Relaxed structures: F-43m LiAlSi(100) on C2/m Ga2O3(100)

2 cells of LiAlSi(100) on 2 of Ga2O3(100), with [001] along [001]; the film is strained by +2.9% and −1.7% in the plane and −0.2% along its normal. The learned potential PET-MAD placed the film on the substrate, for up to three pairs of terminations. DFT then relaxed up to 6 Å on each side of the interface, with the rest of the substrate held and the rest of the film rigid, and the same atoms of each slab alone.

The interface (16 Al, 32 Ga, 16 Li, 48 O and 16 Si atoms), relaxed in r2SCAN+rVV10:
128
Lattice="0 5.807 0 -6.0793 0 0 0 0 60.48" pbc="T T F"
O -4.562 1.219 7.16
O -1.522 1.219 7.16
O -4.56 4.522 7.179
O -1.52 4.522 7.179
Ga -3.042 5.777 7.437
Ga -0.002 5.777 7.437
Ga -4.56 2.866 8.038
Ga -1.52 2.866 8.038
O -3.04 2.854 9.1
O 0 2.854 9.1
O -3.04 5.8 9.328
O 0 5.8 9.328
Ga -4.559 5.769 10.342
Ga -1.52 5.769 10.342
Ga -3.042 2.958 11.048
Ga -0.002 2.958 11.048
O -4.561 4.153 11.183
O -1.522 4.153 11.183
O -4.561 1.573 11.253
O -1.521 1.573 11.253
O -3.04 2.749 13.072
O 0 2.749 13.072
O -3.04 0.141 13.16
O 0 0.141 13.16
Ga -4.559 1.353 13.24
Ga -1.52 1.353 13.24
Ga -3.04 4.341 14.048
Ga 0 4.341 14.048
O -4.559 4.299 15.086
O -1.52 4.299 15.086
O -4.559 1.485 15.17
O -1.52 1.485 15.17
Ga -3.04 1.442 16.209
Ga 0 1.442 16.209
Ga -4.559 4.431 17.017
Ga -1.52 4.431 17.017
O -3.04 5.643 17.097
O 0 5.643 17.097
O -3.04 3.035 17.185
O 0 3.035 17.185
O -4.559 4.206 19.013
O -1.52 4.206 19.013
O -4.559 1.599 19.101
O -1.52 1.599 19.101
Ga -3.04 2.811 19.181
Ga 0 2.811 19.181
Ga -4.559 5.799 19.989
Ga -1.52 5.799 19.989
O -3.04 5.756 21.028
O 0 5.756 21.028
O -3.04 2.943 21.111
O 0 2.943 21.111
Ga -4.559 2.9 22.15
Ga -1.52 2.9 22.15
Ga -3.04 0.081 22.958
Ga 0 0.081 22.958
O -4.559 1.293 23.038
O -1.52 1.293 23.038
O -4.559 4.492 23.126
O -1.52 4.492 23.126
O -3.021 5.664 24.948
O -0.01 3.063 25.045
O -0.011 5.668 24.955
O -3.022 3.072 25.05
Ga -4.561 4.26 25.108
Ga -1.513 4.281 25.122
Ga -2.962 1.452 25.905
Ga -0.047 1.456 25.929
O -4.533 1.411 26.845
O -1.516 1.429 27.038
O -4.567 4.405 27.03
O -1.519 4.411 27.084
Ga -3.059 4.315 28.042
Ga -6.067 4.439 28.115
Ga -4.6 1.498 28.679
O -6.003 0.232 29.029
O -3.083 2.695 28.983
O -5.988 2.805 28.954
O -3.16 0.034 29.175
Ga -1.363 1.563 29.205
Li -3.228 2.878 30.798
Al -3.24 5.683 30.983
Si -1.582 1.378 31.849
Si -4.733 4.229 32.044
Li -0.139 2.821 33.387
Al -0.028 5.78 33.404
Al -3.103 2.928 33.473
Li -3.117 5.773 33.565
Si -4.614 1.464 34.929
Si -1.531 4.35 34.933
Al -3.071 0.003 36.404
Li -0.032 0.003 36.404
Li -3.071 2.906 36.404
Al -0.032 2.906 36.404
Si -1.551 1.455 37.879
Si -4.591 4.358 37.879
Li -3.071 0.003 39.353
Al -0.032 0.003 39.353
Al -3.071 2.906 39.353
Li -0.032 2.906 39.353
Si -4.591 1.455 40.828
Si -1.551 4.358 40.828
Al -3.071 0.003 42.303
Li -0.032 0.003 42.303
Li -3.071 2.906 42.303
Al -0.032 2.906 42.303
Si -1.551 1.455 43.778
Si -4.591 4.358 43.778
Li -3.071 0.003 45.253
Al -0.032 0.003 45.253
Al -3.071 2.906 45.253
Li -0.032 2.906 45.253
Si -4.591 1.455 46.728
Si -1.551 4.358 46.728
Al -3.071 0.003 48.203
Li -0.032 0.003 48.203
Li -3.071 2.906 48.203
Al -0.032 2.906 48.203
Si -4.558 4.388 49.643
Si -1.58 1.431 49.66
Li -6.033 2.972 50.964
Al -0.013 0.008 51.175
Al -3.052 2.92 51.184
Li -3.035 0.016 51.273
Si -4.59 1.418 52.71
Si -1.568 4.352 52.731
Al -0.766 2.092 53.171
Li -4.439 4.447 53.345

The strained slab of F-43m LiAlSi(100) alone (16 Al, 16 Li and 16 Si atoms), relaxed in r2SCAN+rVV10:
48
Lattice="0 5.807 0 -6.0793 0 0 0 0 35.84" pbc="T T F"
Li -4.958 1.702 6.787
Al -2.615 5.344 6.847
Si -1.487 1.489 7.502
Si -4.604 4.311 7.501
Al -0.038 0.016 9.031
Al -3.056 2.932 9.009
Li -0.02 2.919 9.014
Li -3.103 0.044 9.265
Si -4.6 1.495 10.549
Si -1.503 4.333 10.545
Al -3.06 0.016 12.026
Li -0.021 0.016 12.026
Li -3.06 2.919 12.026
Al -0.021 2.919 12.026
Si -1.54 1.468 13.501
Si -4.58 4.371 13.501
Li -3.06 0.016 14.976
Al -0.021 0.016 14.976
Al -3.06 2.919 14.976
Li -0.021 2.919 14.976
Si -4.58 1.468 16.451
Si -1.54 4.371 16.451
Al -3.06 0.016 17.925
Li -0.021 0.016 17.925
Li -3.06 2.919 17.925
Al -0.021 2.919 17.925
Si -1.54 1.468 19.4
Si -4.58 4.371 19.4
Li -3.06 0.016 20.875
Al -0.021 0.016 20.875
Al -3.06 2.919 20.875
Li -0.021 2.919 20.875
Si -4.58 1.468 22.35
Si -1.54 4.371 22.35
Al -3.06 0.016 23.825
Li -0.021 0.016 23.825
Li -3.06 2.919 23.825
Al -0.021 2.919 23.825
Si -1.569 1.444 25.282
Si -4.547 4.401 25.265
Li -6.022 2.985 26.587
Al -0.002 0.021 26.797
Al -3.041 2.933 26.807
Li -3.024 0.029 26.895
Si -4.579 1.431 28.332
Si -1.557 4.365 28.353
Al -0.755 2.105 28.793
Li -4.429 4.46 28.967

The interface (16 Al, 32 Ga, 16 Li, 48 O and 16 Si atoms), relaxed in r2SCAN+rVV10:
128
Lattice="0 5.807 0 -6.0793 0 0 0 0 60.48" pbc="T T F"
O -4.562 1.219 6.678
O -1.522 1.219 6.678
O -4.56 4.522 6.696
O -1.52 4.522 6.696
Ga -3.042 5.777 6.955
Ga -0.002 5.777 6.955
Ga -4.56 2.866 7.556
Ga -1.52 2.866 7.556
O -3.04 2.854 8.617
O 0 2.854 8.617
O -3.04 5.8 8.845
O 0 5.8 8.845
Ga -4.559 5.769 9.86
Ga -1.52 5.769 9.86
Ga -3.042 2.958 10.566
Ga -0.002 2.958 10.566
O -4.561 4.153 10.701
O -1.522 4.153 10.701
O -4.561 1.573 10.771
O -1.521 1.573 10.771
O -3.04 2.749 12.589
O 0 2.749 12.589
O -3.04 0.141 12.678
O 0 0.141 12.678
Ga -4.559 1.353 12.758
Ga -1.52 1.353 12.758
Ga -3.04 4.341 13.565
Ga 0 4.341 13.565
O -4.559 4.299 14.604
O -1.52 4.299 14.604
O -4.559 1.485 14.688
O -1.52 1.485 14.688
Ga -3.04 1.442 15.727
Ga 0 1.442 15.727
Ga -4.559 4.431 16.534
Ga -1.52 4.431 16.534
O -3.04 5.643 16.614
O 0 5.643 16.614
O -3.04 3.035 16.702
O 0 3.035 16.702
O -4.559 4.206 18.531
O -1.52 4.206 18.531
O -4.559 1.599 18.619
O -1.52 1.599 18.619
Ga -3.04 2.811 18.699
Ga 0 2.811 18.699
Ga -4.559 5.799 19.507
Ga -1.52 5.799 19.507
O -3.04 5.756 20.545
O 0 5.756 20.545
O -3.04 2.943 20.629
O 0 2.943 20.629
Ga -4.559 2.9 21.668
Ga -1.52 2.9 21.668
Ga -3.04 0.081 22.476
Ga 0 0.081 22.476
O -4.559 1.293 22.556
O -1.52 1.293 22.556
O -4.559 4.492 22.644
O -1.52 4.492 22.644
O -6.067 5.665 24.473
O -3.049 5.669 24.48
O -6.072 3.043 24.583
O -3.052 3.023 24.559
Ga -1.533 4.238 24.601
Ga -4.555 4.254 24.615
Ga -6.045 1.43 25.481
Ga -3.032 1.437 25.507
O -1.486 1.409 26.515
O -4.573 4.417 26.547
O -1.561 4.367 26.491
O -4.551 1.464 26.578
Ga -0.038 4.173 27.454
Ga -3.05 4.452 27.568
O -2.992 0.22 28.473
Ga -1.524 1.401 28.486
O -0.056 2.679 28.504
Ga -4.401 1.635 28.588
O -2.949 2.916 28.621
O -0.397 5.425 28.796
Li -1.408 3.732 29.93
Si -5.544 0.151 30.158
Al -1.104 1.333 31.529
Li -3.844 1.635 31.452
Al -4.387 4.449 31.648
Si -5.703 2.795 32.927
Si -2.621 5.657 32.906
Al -4.169 1.329 34.398
Li -1.134 1.331 34.423
Li -4.158 4.232 34.448
Al -1.126 4.245 34.401
Si -2.644 2.783 35.89
Si -5.684 5.687 35.89
Li -4.164 1.332 37.365
Al -1.124 1.332 37.365
Al -4.164 4.235 37.365
Li -1.124 4.235 37.365
Si -5.684 2.783 38.84
Si -2.644 5.687 38.84
Al -4.164 1.332 40.314
Li -1.124 1.332 40.314
Li -4.164 4.235 40.314
Al -1.124 4.235 40.314
Si -2.644 2.783 41.789
Si -5.684 5.687 41.789
Li -4.164 1.332 43.264
Al -1.124 1.332 43.264
Al -4.164 4.235 43.264
Li -1.124 4.235 43.264
Si -5.684 2.783 44.739
Si -2.644 5.687 44.739
Al -4.164 1.332 46.214
Li -1.124 1.332 46.214
Li -4.164 4.235 46.214
Al -1.124 4.235 46.214
Si -2.644 2.783 47.689
Si -5.684 5.687 47.689
Li -4.194 1.319 49.122
Li -1.097 4.253 49.123
Al -1.119 1.338 49.191
Al -4.169 4.23 49.195
Si -2.644 5.691 50.605
Si -5.688 2.783 50.657
Al -3.735 1.746 51.908
Al -1.569 3.812 51.897
Li -0.977 1.126 52.475
Li -4.325 4.44 52.456
Si -2.652 2.79 53.736

The strained slab of F-43m LiAlSi(100) alone (16 Al, 16 Li and 16 Si atoms), relaxed in r2SCAN+rVV10:
48
Lattice="0 5.807 0 -6.0793 0 0 0 0 38.4" pbc="T T F"
Si -5.499 0.151 7.267
Li -6.023 3.07 7.271
Li -3.838 1.592 8.753
Al -0.748 0.827 9.127
Al -4.629 4.737 9.124
Si -5.765 2.816 10.296
Si -2.682 5.673 10.367
Al -4.196 1.376 11.797
Al -1.143 4.273 11.812
Li -1.197 1.39 11.865
Li -4.203 4.235 11.87
Si -2.675 2.834 13.303
Si -5.715 5.738 13.303
Li -4.195 1.382 14.777
Al -1.156 1.382 14.777
Al -4.195 4.286 14.777
Li -1.156 4.286 14.777
Si -5.715 2.834 16.252
Si -2.675 5.738 16.252
Al -4.195 1.382 17.727
Li -1.156 1.382 17.727
Li -4.195 4.286 17.727
Al -1.156 4.286 17.727
Si -2.675 2.834 19.202
Si -5.715 5.738 19.202
Li -4.195 1.382 20.677
Al -1.156 1.382 20.677
Al -4.195 4.286 20.677
Li -1.156 4.286 20.677
Si -5.715 2.834 22.152
Si -2.675 5.738 22.152
Al -4.195 1.382 23.627
Li -1.156 1.382 23.627
Li -4.195 4.286 23.627
Al -1.156 4.286 23.627
Si -2.675 2.834 25.102
Si -5.715 5.738 25.102
Li -4.225 1.369 26.534
Li -1.129 4.304 26.536
Al -1.15 1.389 26.603
Al -4.2 4.28 26.608
Si -2.675 5.742 28.017
Si -5.719 2.834 28.07
Al -3.766 1.796 29.321
Al -1.6 3.863 29.31
Li -1.008 1.176 29.887
Li -4.356 4.491 29.868
Si -2.683 2.841 31.148
